Relaxed surfaces of CsTe15Sc12 (P-62m)

Miller indices refer to the conventional cell with roughly a = 7.1 Å, c = 19.4 Å. A slab's termination, or an adsorbate's site, needn't be the most stable one. Unless it was free, the lattice is the bulk crystal's, which may come from another functional.

A (0001) slab (2 Cs, 24 Sc and 30 Te atoms), relaxed in r2SCAN+rVV10:
56
Lattice="7.191 0 0 0 12.4551 0 0 0 35.9355" pbc="T T F"
Cs 7.18 0 8.465
Te 2.416 0 11.196
Te 5.981 2.091 11.205
Te 2.398 4.148 11.156
Te 5.998 6.228 11.162
Te 2.398 8.307 11.156
Te 5.981 10.364 11.205
Sc 3.577 2.105 12.733
Sc 0.019 4.181 12.703
Sc 3.6 6.228 12.677
Sc 0.019 8.274 12.703
Sc 3.577 10.35 12.733
Sc 7.189 0 12.766
Te 4.781 0 14.556
Te 1.193 2.086 14.562
Te 4.8 4.162 14.554
Te 1.212 6.228 14.56
Te 4.8 8.293 14.554
Te 1.193 10.369 14.562
Sc 7.186 0 16.251
Sc 3.598 2.087 16.254
Sc 7.189 4.162 16.263
Sc 3.601 6.228 16.266
Sc 7.189 8.293 16.263
Sc 3.598 10.369 16.254
Te 2.397 0 17.956
Te 5.992 2.076 17.965
Te 2.397 4.151 17.97
Te 5.993 6.228 17.98
Te 2.397 8.304 17.97
Te 5.992 10.379 17.965
Sc 0.006 0 19.67
Sc 3.594 2.065 19.673
Sc 0.003 4.141 19.681
Sc 3.591 6.228 19.685
Sc 0.003 8.314 19.681
Sc 3.594 10.39 19.673
Te 4.808 0 21.376
Te 1.204 2.065 21.382
Te 4.788 4.142 21.373
Te 1.186 6.228 21.379
Te 4.788 8.313 21.373
Te 1.204 10.39 21.382
Sc 3.614 2.047 23.232
Sc 7.172 4.122 23.203
Sc 3.593 6.228 23.169
Sc 7.172 8.333 23.203
Sc 3.614 10.408 23.232
Sc 0.005 0 23.259
Te 2.386 4.137 24.73
Te 6.011 6.228 24.739
Te 2.386 8.318 24.73
Te 2.403 0 24.774
Te 5.994 2.079 24.779
Te 5.994 10.376 24.779
Cs 3.584 6.228 27.471

A (11-21) slab (3 Cs, 36 Sc and 45 Te atoms), relaxed in r2SCAN+rVV10 with the first 28 atoms held:
84
Lattice="12.4551 0 0 6.2276 19.8833 0 0 0 27.6606" pbc="T T F"
Te 4.152 2.487 12.398
Te 8.303 2.487 12.398
Te 12.455 2.487 12.398
Cs 6.228 8.966 12.371
Te 8.303 18.8 12.96
Te 12.455 18.8 12.96
Te 16.607 18.8 12.96
Sc 6.228 13.423 13.19
Sc 10.379 13.42 13.19
Sc 14.531 13.42 13.19
Sc 6.228 16.903 13.83
Sc 10.379 16.904 13.83
Sc 14.531 16.904 13.83
Te 2.087 5.595 14.181
Te 6.228 5.591 14.201
Te 10.368 5.595 14.181
Sc 4.152 0.379 14.448
Sc 8.303 0.379 14.448
Sc 12.455 0.38 14.448
Te 8.303 15.012 14.701
Te 12.455 15.012 14.701
Te 16.607 15.012 14.701
Sc 4.152 3.862 15.088
Sc 8.303 3.862 15.088
Sc 12.455 3.859 15.088
Te 6.228 11.47 15.282
Te 10.368 11.474 15.262
Te 14.542 11.474 15.262
Te 6.228 14.215 7.81
Te 10.389 13.12 8.037
Te 14.521 13.12 8.037
Cs 12.455 9.625 8.774
Te 6.228 19.516 9.328
Te 10.372 19.505 9.341
Te 14.538 19.505 9.341
Sc 8.323 14.022 9.616
Sc 16.588 14.022 9.616
Sc 12.455 13.921 9.671
Te 12.455 5.711 10.094
Te 4.169 5.915 10.294
Te 8.286 5.915 10.294
Sc 8.271 17.694 10.348
Sc 16.639 17.694 10.348
Sc 12.455 17.716 10.354
Sc 2.07 0.905 10.958
Sc 6.228 0.909 10.952
Sc 10.385 0.905 10.958
Te 10.379 15.718 11.088
Te 14.531 15.718 11.088
Te 6.228 15.729 11.188
Sc 2.09 4.626 11.547
Sc 10.365 4.626 11.547
Sc 6.228 4.599 11.573
Te 4.154 12.12 11.716
Te 8.301 12.12 11.716
Te 12.455 12.057 11.794
Te 2.075 1.831 15.841
Te 6.228 1.83 15.838
Te 10.38 1.831 15.841
Cs 12.455 8.267 15.853
Te 6.228 18.111 16.525
Te 10.378 18.109 16.522
Te 14.532 18.109 16.522
Sc 4.155 12.955 16.613
Sc 8.3 12.955 16.613
Sc 12.455 12.972 16.606
Sc 8.303 16.14 17.306
Sc 12.455 16.139 17.304
Sc 16.607 16.14 17.306
Te 4.153 4.819 17.826
Te 8.302 4.819 17.826
Te 12.455 4.821 17.84
Sc 8.302 19.689 17.886
Sc 12.455 19.688 17.879
Sc 16.608 19.689 17.886
Te 6.228 14.331 18.302
Te 10.379 14.33 18.301
Te 14.531 14.33 18.301
Sc 2.092 2.97 18.439
Sc 6.228 2.976 18.434
Sc 10.363 2.97 18.439
Te 4.154 1.064 19.505
Te 8.301 1.064 19.505
Te 12.455 1.078 19.502

A (11-22) slab (4 Cs, 48 Sc and 60 Te atoms), relaxed in r2SCAN+rVV10 with the first 59 atoms held:
112
Lattice="12.4551 0 0 0 20.8357 0 0 0 32.2795" pbc="T T F"
Te 0 3.058 12.894
Te 4.141 3.065 12.876
Te 8.315 3.065 12.876
Sc 0 10.948 13.228
Sc 4.152 10.946 13.227
Sc 8.303 10.946 13.227
Sc 2.076 1.204 13.476
Sc 6.228 1.201 13.475
Sc 10.379 1.204 13.476
Te 2.076 16.286 13.914
Te 6.228 16.286 13.914
Te 10.379 16.286 13.914
Te 0 19.9 13.966
Te 4.152 19.9 13.966
Te 8.303 19.9 13.966
Sc 0 14.269 14.449
Sc 4.152 14.27 14.449
Sc 8.303 14.27 14.449
Te 4.141 8.675 14.939
Te 8.315 8.675 14.939
Cs 6.228 5.454 15.039
Te 0 8.669 14.957
Te 2.076 12.258 14.986
Te 6.228 12.258 14.986
Te 10.379 12.258 14.986
Sc 0 17.476 15.628
Sc 4.152 17.474 15.628
Sc 8.303 17.474 15.628
Te 2.087 1.824 16.251
Te 6.228 1.817 16.269
Te 10.368 1.824 16.251
Sc 2.076 9.705 16.601
Sc 6.228 9.707 16.602
Sc 10.379 9.705 16.601
Sc 0 20.796 16.849
Sc 4.152 20.799 16.85
Sc 8.303 20.799 16.85
Te 0 15.045 17.288
Te 4.152 15.045 17.288
Te 8.303 15.045 17.288
Te 2.076 18.659 17.34
Te 6.228 18.659 17.34
Te 10.379 18.659 17.34
Sc 2.076 13.029 17.824
Sc 6.228 13.028 17.823
Sc 10.379 13.029 17.824
Te 2.087 7.434 18.314
Te 6.228 7.428 18.332
Te 10.368 7.434 18.314
Cs 0 4.213 18.413
Te 0 11.017 18.361
Te 4.152 11.017 18.361
Te 8.303 11.017 18.361
Sc 2.076 16.233 19.002
Sc 6.228 16.235 19.003
Sc 10.379 16.233 19.002
Te 0 0.576 19.643
Te 4.141 0.583 19.625
Te 8.315 0.583 19.625
Cs 6.228 8.755 7.838
Te 0 12.167 8.02
Te 4.173 11.904 8.05
Te 8.282 11.904 8.05
Sc 2.067 12.147 9.828
Sc 10.388 12.147 9.828
Sc 6.228 12.234 9.886
Te 0 17.632 10.432
Te 4.149 17.62 10.437
Te 8.306 17.62 10.437
Sc 6.228 15.676 11.148
Sc 2.06 15.678 11.15
Sc 10.395 15.678 11.15
Te 2.077 9.896 11.541
Te 6.228 9.922 11.538
Te 10.378 9.896 11.541
Te 0 13.592 11.597
Te 4.132 13.605 11.582
Te 8.323 13.605 11.582
Cs 0 6.567 11.819
Sc 2.076 18.587 12.264
Sc 6.228 18.584 12.264
Sc 10.379 18.587 12.264
Sc 0 8.684 19.889
Sc 4.157 8.666 19.893
Sc 8.298 8.666 19.893
Sc 2.089 19.596 20.282
Sc 6.228 19.619 20.275
Sc 10.366 19.596 20.282
Te 0 17.431 20.63
Te 4.155 17.428 20.631
Te 8.3 17.428 20.631
Te 2.076 13.76 20.671
Te 6.228 13.76 20.671
Te 10.379 13.76 20.671
Sc 0 11.692 21.118
Sc 4.152 11.692 21.118
Sc 8.303 11.692 21.118
Te 2.076 9.737 21.79
Te 6.228 9.738 21.793
Te 10.379 9.737 21.79
Sc 0 15.07 22.284
Sc 4.153 15.068 22.285
Sc 8.303 15.068 22.285
Te 2.076 20.01 23.134
Te 6.228 20.012 23.131
Te 10.379 20.01 23.134
Sc 0 18.093 23.393
Sc 4.153 18.094 23.393
Sc 8.302 18.094 23.393
Te 2.076 16.023 24.102
Te 6.228 16.023 24.103
Te 10.379 16.023 24.102

A (11-20) slab (3 Cs, 36 Sc and 45 Te atoms), relaxed in r2SCAN+rVV10 with the first 28 atoms held:
84
Lattice="12.4551 0 0 0 19.5555 0 0 0 25.9745" pbc="T T F"
Te 2.076 0 11.792
Te 6.228 0 11.792
Te 10.379 0 11.792
Te 2.087 6.789 11.785
Te 6.228 6.789 11.805
Te 10.368 6.789 11.785
Te 2.087 12.767 11.785
Te 6.228 12.767 11.805
Te 10.368 12.767 11.785
Sc 0 1.708 12.99
Sc 4.152 1.707 12.99
Sc 8.303 1.707 12.99
Sc 0 5.246 12.99
Sc 4.152 5.249 12.99
Sc 8.303 5.249 12.99
Cs 0 9.778 12.99
Sc 0 14.309 12.99
Sc 4.152 14.306 12.99
Sc 8.303 14.306 12.99
Sc 0 17.847 12.99
Sc 4.152 17.848 12.99
Sc 8.303 17.848 12.99
Te 2.076 3.41 14.189
Te 6.228 3.41 14.189
Te 10.379 3.41 14.189
Te 2.076 16.145 14.189
Te 6.228 16.145 14.189
Te 10.379 16.145 14.189
Te 0 5.482 7.568
Te 0 14.073 7.568
Te 4.154 6.346 7.884
Te 8.301 6.346 7.884
Te 4.154 13.21 7.884
Te 8.301 13.21 7.884
Te 0 0 8.066
Te 4.141 0 8.088
Te 8.315 0 8.088
Cs 6.228 9.778 8.209
Sc 2.045 1.571 9.426
Sc 6.228 1.557 9.422
Sc 10.41 1.571 9.426
Sc 2.09 5.291 9.367
Sc 6.228 5.337 9.385
Sc 10.365 5.291 9.367
Sc 6.228 14.219 9.385
Sc 2.09 14.265 9.367
Sc 10.365 14.265 9.367
Sc 2.045 17.984 9.426
Sc 6.228 17.999 9.422
Sc 10.41 17.984 9.426
Te 4.148 3.37 10.529
Te 8.307 3.37 10.529
Te 4.148 16.186 10.529
Te 8.307 16.186 10.529
Te 0 3.354 10.61
Te 0 16.201 10.61
Cs 6.228 9.778 14.295
Te 0 0 15.416
Te 4.152 0 15.414
Te 8.303 0 15.414
Te 0 6.693 15.544
Te 4.143 6.7 15.545
Te 8.313 6.7 15.545
Te 0 12.863 15.544
Te 4.143 12.855 15.545
Te 8.313 12.855 15.545
Sc 2.076 1.772 16.538
Sc 6.228 1.774 16.534
Sc 10.379 1.772 16.538
Sc 2.074 4.993 16.519
Sc 6.228 4.996 16.514
Sc 10.381 4.993 16.519
Sc 2.074 14.563 16.519
Sc 6.228 14.56 16.514
Sc 10.381 14.563 16.519
Sc 2.076 17.784 16.538
Sc 6.228 17.781 16.534
Sc 10.379 17.784 16.538
Te 0 3.316 17.9
Te 4.152 3.317 17.898
Te 8.303 3.317 17.898
Te 0 16.239 17.9
Te 4.152 16.239 17.898
Te 8.303 16.239 17.898

A (21-31) slab (5 Cs, 60 Sc and 75 Te atoms), relaxed in r2SCAN+rVV10 with the first 63 atoms held:
140
Lattice="19.0255 0 0 6.7948 19.6967 0 0 0 30.0709" pbc="T T F"
Te 19.479 2.355 12.533
Te 11.325 15.186 12.497
Sc 17.667 16.875 12.7
Sc 6.795 4.18 12.753
Te 13.149 5.709 12.933
Te 9.05 11.739 12.864
Te 24.008 18.572 12.904
Sc 10.872 0.571 13.109
Sc 21.743 13.266 13.056
Te 4.53 2.261 13.312
Te 15.402 15.092 13.276
Sc 10.872 4.084 13.532
Sc 21.743 16.783 13.48
Te 13.149 11.644 13.647
Te 17.211 5.614 13.728
Te 9.06 18.478 13.684
Sc 6.795 13.172 13.835
Sc 14.949 0.476 13.888
Te 8.607 2.167 14.091
Cs 10.872 8.583 14.073
Te 19.479 14.998 14.055
Sc 14.949 3.993 14.311
Sc 6.795 16.689 14.259
Te 17.211 11.548 14.443
Te 2.255 5.522 14.486
Te 13.137 18.384 14.463
Sc 10.872 13.082 14.615
Sc 19.026 0.382 14.667
Te 23.555 14.904 14.834
Te 12.684 2.073 14.87
Sc 10.872 16.594 15.037
Sc 19.026 3.899 15.09
Te 21.281 11.457 15.201
Te 17.214 18.29 15.241
Te 6.354 5.428 15.27
Sc 4.077 0.29 15.446
Sc 14.949 12.985 15.393
Te 16.761 1.979 15.649
Te 8.607 14.811 15.613
Sc 14.949 16.502 15.816
Sc 4.077 3.802 15.868
Te 6.354 11.363 15.984
Te 21.291 18.196 16.021
Te 10.416 5.332 16.065
Sc 8.154 0.195 16.225
Sc 19.026 12.891 16.172
Te 1.812 1.886 16.428
Cs 4.077 8.301 16.41
Te 12.684 14.717 16.392
Sc 8.154 3.711 16.648
Sc 19.026 16.408 16.595
Te 14.486 5.241 16.823
Te 10.416 11.267 16.78
Te 6.342 18.103 16.8
Sc 12.231 0.101 17.003
Sc 23.102 12.8 16.952
Te 5.889 1.792 17.207
Te 16.761 14.623 17.171
Sc 12.231 3.618 17.427
Sc 23.102 16.313 17.374
Te 14.486 11.176 17.538
Te 18.585 5.147 17.607
Te 10.419 18.009 17.578
Te 22.616 13.486 7.82
Te 7.725 12.417 8.795
Te 22.641 19.05 8.917
Te 15.794 5.368 9.324
Te 11.889 13.323 9.297
Sc 20.529 13.835 9.544
Te 7.773 18.972 9.681
Sc 5.475 13.509 9.916
Sc 20.608 17.245 9.937
Te 18.284 15.577 10.042
Sc 13.782 0.828 10.319
Te 19.948 5.642 10.251
Te 15.855 12.249 10.348
Sc 24.492 17.312 10.403
Te 11.813 18.883 10.483
Cs 6.942 8.741 10.574
Sc 13.726 4.228 10.704
Sc 9.493 13.453 10.654
Sc 17.712 0.698 10.786
Te 11.465 2.438 10.822
Te 5.09 5.187 10.811
Te 22.386 15.388 11.068
Sc 17.683 4.433 11.202
Sc 9.555 17.192 11.212
Cs 17.324 8.75 11.273
Te 19.951 11.819 11.336
Te 15.849 18.753 11.315
Sc 13.606 13.373 11.47
Sc 2.721 0.634 11.602
Te 7.291 15.312 11.623
Te 15.569 2.387 11.84
Sc 2.695 4.383 11.956
Te 9.07 5.632 12.034
Sc 13.57 17.08 11.996
Te 4.975 11.781 12.103
Sc 17.62 13.336 12.16
Te 19.925 18.639 12.294
Sc 6.791 0.531 12.377
Sc 8.166 12.887 17.617
Te 20.829 14.544 17.817
Te 9.968 1.7 17.892
Sc 23.131 19.669 17.877
Sc 8.17 16.144 18.075
Te 18.381 10.975 18.323
Sc 16.363 3.521 18.363
Sc 12.255 12.787 18.386
Te 14.462 17.896 18.392
Te 3.588 4.958 18.514
Sc 8.167 19.683 18.498
Te 14.053 1.622 18.633
Te 5.933 14.477 18.746
Sc 1.344 3.238 18.852
Sc 12.225 16.026 18.873
Cs 16.105 7.845 18.959
Te 18.384 17.824 19.033
Sc 16.265 12.739 19.178
Te 7.628 4.878 19.257
Te 22.586 11.282 19.322
Sc 12.23 19.589 19.296
Te 18.171 1.441 19.616
Te 9.948 14.337 19.555
Sc 5.446 3.115 19.656
Sc 20.19 12.511 19.696
Sc 16.278 15.905 19.661
Te 11.568 4.936 19.942
Te 22.516 17.688 20.02
Sc 16.29 19.553 20.041
Sc 20.201 15.994 20.137
Te 3.143 1.333 20.388
Sc 9.466 3.028 20.352
Te 13.993 14.232 20.372
Sc 20.208 19.342 20.526
Sc 13.359 3.13 20.939
Te 15.776 4.424 20.982
Te 18.182 14.154 21.121
Te 7.215 1.241 21.19
Te 11.382 1.184 21.915

A (21-30) slab (5 Cs, 60 Sc and 75 Te atoms), relaxed in r2SCAN+rVV10 with the first 46 atoms held:
140
Lattice="19.0255 0 0 0 19.5555 0 0 0 28.9421" pbc="T T F"
Te 9.06 0 12.906
Sc 2.718 1.707 12.906
Te 15.402 3.41 12.906
Sc 2.718 5.249 12.906
Te 9.05 6.789 12.898
Te 9.05 12.767 12.898
Sc 2.718 14.306 12.906
Te 15.402 16.145 12.906
Sc 2.718 17.848 12.906
Te 13.137 0 13.691
Sc 6.795 1.707 13.691
Te 0.453 3.41 13.691
Sc 6.795 5.249 13.691
Te 13.149 6.789 13.686
Te 13.149 12.767 13.686
Sc 6.795 14.306 13.691
Te 0.453 16.145 13.691
Sc 6.795 17.848 13.691
Te 17.214 0 14.475
Sc 10.872 1.708 14.475
Te 4.53 3.41 14.475
Sc 10.872 5.246 14.475
Te 17.211 6.789 14.488
Cs 10.872 9.778 14.475
Te 17.211 12.767 14.488
Sc 10.872 14.309 14.475
Te 4.53 16.145 14.475
Sc 10.872 17.847 14.475
Te 2.265 0 15.26
Sc 14.949 1.707 15.26
Te 8.607 3.41 15.26
Sc 14.949 5.249 15.26
Te 2.255 6.789 15.251
Te 2.255 12.767 15.251
Sc 14.949 14.306 15.26
Te 8.607 16.145 15.26
Sc 14.949 17.848 15.26
Te 6.342 0 16.045
Sc 0 1.707 16.044
Te 12.684 3.41 16.044
Sc 0 5.249 16.044
Te 6.354 6.789 16.04
Te 6.354 12.767 16.04
Sc 0 14.306 16.044
Te 12.684 16.145 16.044
Sc 0 17.848 16.044
Te 3.574 6.125 7.851
Te 3.574 13.431 7.851
Te 3.616 0 8.13
Te 7.751 6.421 8.69
Te 7.751 13.134 8.69
Te 7.755 0 8.88
Te 11.895 5.443 9.135
Te 11.895 14.113 9.135
Cs 5.509 9.778 9.159
Sc 1.571 1.659 9.339
Sc 1.571 17.896 9.339
Sc 1.513 5.166 9.366
Sc 1.513 14.39 9.366
Te 18.295 3.345 9.594
Te 18.295 16.21 9.594
Te 11.822 0 9.658
Sc 5.465 1.538 9.846
Sc 5.472 5.375 9.79
Sc 5.472 14.181 9.79
Sc 5.465 18.018 9.846
Te 15.828 6.51 10.298
Te 15.828 13.045 10.298
Te 15.832 0 10.46
Sc 9.504 5.312 10.517
Sc 9.504 14.243 10.517
Sc 9.555 1.571 10.593
Te 3.351 3.393 10.65
Te 3.351 16.163 10.65
Sc 9.555 17.984 10.593
Te 7.293 3.378 11.269
Sc 13.588 5.285 11.324
Sc 13.588 14.27 11.324
Te 7.293 16.178 11.269
Sc 13.576 1.586 11.385
Te 0.899 6.906 11.405
Te 0.899 12.649 11.405
Sc 13.576 17.97 11.385
Te 0.89 0 11.501
Cs 17.119 9.778 11.748
Sc 17.636 1.72 12.008
Sc 17.615 5.255 11.981
Sc 17.615 14.3 11.981
Sc 17.636 17.836 12.008
Te 11.323 3.358 12.144
Te 4.989 6.845 12.145
Te 4.989 12.71 12.145
Te 11.323 16.198 12.144
Te 4.977 0 12.204
Te 16.763 3.411 16.735
Te 16.763 16.144 16.735
Cs 16.493 9.778 16.799
Te 10.413 0 16.852
Sc 4.107 1.687 16.929
Sc 4.107 17.869 16.929
Sc 4.127 5.281 16.985
Te 10.381 6.712 16.965
Te 10.381 12.843 16.965
Sc 4.127 14.275 16.985
Cs 3.777 9.778 17.346
Sc 8.159 1.774 17.544
Te 1.819 3.413 17.479
Sc 8.135 5.046 17.504
Sc 8.135 14.509 17.504
Te 1.819 16.142 17.479
Sc 8.159 17.782 17.544
Te 14.466 0 17.636
Te 14.402 6.716 17.74
Te 14.402 12.839 17.74
Te 18.396 0 18.287
Sc 12.215 4.998 18.325
Sc 12.215 14.558 18.325
Sc 12.228 1.779 18.353
Te 18.382 6.858 18.424
Te 18.382 12.698 18.424
Sc 12.228 17.776 18.353
Te 5.937 3.353 18.477
Te 5.937 16.203 18.477
Sc 16.268 4.995 19.038
Sc 16.268 14.561 19.038
Sc 16.291 1.833 19.083
Sc 16.291 17.723 19.083
Te 3.495 0 19.323
Te 9.926 3.334 19.266
Te 9.926 16.221 19.266
Te 3.559 6.441 19.507
Te 3.559 13.114 19.507
Sc 1.182 1.689 19.606
Sc 1.147 5.162 19.611
Sc 1.147 14.394 19.611
Sc 1.182 17.867 19.606
Te 14.006 3.34 20.068
Te 14.006 16.216 20.068
Te 18.168 3.367 20.8
Te 18.168 16.189 20.8

A (11-23) slab (4 Cs, 48 Sc and 60 Te atoms), relaxed in r2SCAN+rVV10 with the first 62 atoms held:
112
Lattice="12.4551 0 0 6.2276 22.3331 0 0 0 33.244" pbc="T T F"
Sc 6.228 10.793 13.527
Sc 10.379 10.791 13.526
Sc 14.531 10.791 13.526
Sc 8.303 18.618 13.737
Sc 12.455 18.619 13.738
Sc 16.607 18.618 13.737
Cs 12.455 5.089 14.487
Te 6.228 8.278 14.892
Te 10.368 8.288 14.875
Te 14.542 8.288 14.875
Te 8.303 15.966 15.011
Te 12.455 15.966 15.011
Te 16.607 15.966 15.011
Te 4.141 1.317 15.136
Te 8.315 1.317 15.136
Te 12.455 1.307 15.153
Sc 6.228 13.891 15.236
Sc 10.379 13.892 15.236
Sc 14.531 13.892 15.236
Sc 8.303 21.72 15.448
Sc 12.455 21.717 15.446
Sc 16.607 21.72 15.448
Te 4.152 11.822 15.463
Te 8.303 11.822 15.463
Te 12.455 11.822 15.463
Te 6.228 19.531 15.609
Te 10.379 19.531 15.609
Te 14.531 19.531 15.609
Sc 4.152 9.054 16.674
Sc 8.303 9.054 16.674
Sc 12.455 9.056 16.675
Sc 6.228 16.883 16.886
Sc 10.379 16.882 16.885
Sc 14.531 16.882 16.885
Cs 6.228 3.352 17.635
Te 12.455 6.542 18.04
Te 4.141 6.551 18.023
Te 8.315 6.551 18.023
Te 6.228 14.229 18.16
Te 10.379 14.229 18.16
Te 14.531 14.229 18.16
Te 8.315 21.913 18.285
Te 12.455 21.904 18.302
Te 16.596 21.913 18.285
Sc 4.152 12.155 18.385
Sc 8.303 12.155 18.385
Sc 12.455 12.154 18.384
Te 6.228 10.085 18.611
Te 10.379 10.085 18.611
Te 14.531 10.085 18.611
Sc 6.228 19.981 18.595
Sc 10.379 19.983 18.596
Sc 14.531 19.983 18.596
Te 8.303 17.794 18.757
Te 12.455 17.794 18.757
Te 16.607 17.794 18.757
Sc 2.076 7.317 19.822
Sc 6.228 7.32 19.824
Sc 10.379 7.317 19.822
Sc 8.303 15.145 20.034
Sc 12.455 15.146 20.034
Sc 16.607 15.145 20.034
Cs 12.455 9.742 7.741
Te 6.228 12.545 8.527
Te 10.395 12.703 8.562
Te 14.516 12.703 8.562
Sc 4.176 12.524 10.346
Sc 8.279 12.524 10.346
Sc 12.455 12.667 10.44
Cs 6.228 6.889 11.527
Te 4.14 10.022 11.68
Te 8.315 10.022 11.68
Te 12.455 10.084 11.66
Te 6.228 17.888 11.785
Te 10.379 17.878 11.789
Te 14.531 17.878 11.789
Sc 12.455 15.843 12.193
Sc 8.296 15.855 12.199
Sc 16.615 15.855 12.199
Te 6.228 13.696 12.285
Te 10.352 13.709 12.311
Te 14.559 13.709 12.311
Te 4.152 12.395 21.312
Te 8.303 12.395 21.312
Te 12.455 12.396 21.312
Sc 6.228 10.248 21.43
Sc 10.379 10.254 21.432
Sc 14.531 10.254 21.432
Te 6.228 20.144 21.456
Te 10.38 20.143 21.459
Te 14.53 20.143 21.459
Te 4.151 8.204 21.807
Te 8.304 8.204 21.807
Te 12.455 8.208 21.806
Te 6.228 16.05 21.833
Te 10.379 16.05 21.833
Te 14.531 16.05 21.833
Sc 8.303 18.273 21.822
Sc 12.455 18.272 21.825
Sc 16.607 18.273 21.822
Sc 6.228 13.453 23.097
Sc 10.379 13.452 23.098
Sc 14.531 13.452 23.098
Sc 6.228 16.277 24.666
Sc 10.379 16.275 24.667
Sc 14.531 16.275 24.667
Te 8.304 18.206 24.705
Te 12.455 18.206 24.708
Te 16.607 18.206 24.705
Te 4.152 14.118 25.038
Te 8.303 14.118 25.038
Te 12.455 14.117 25.039
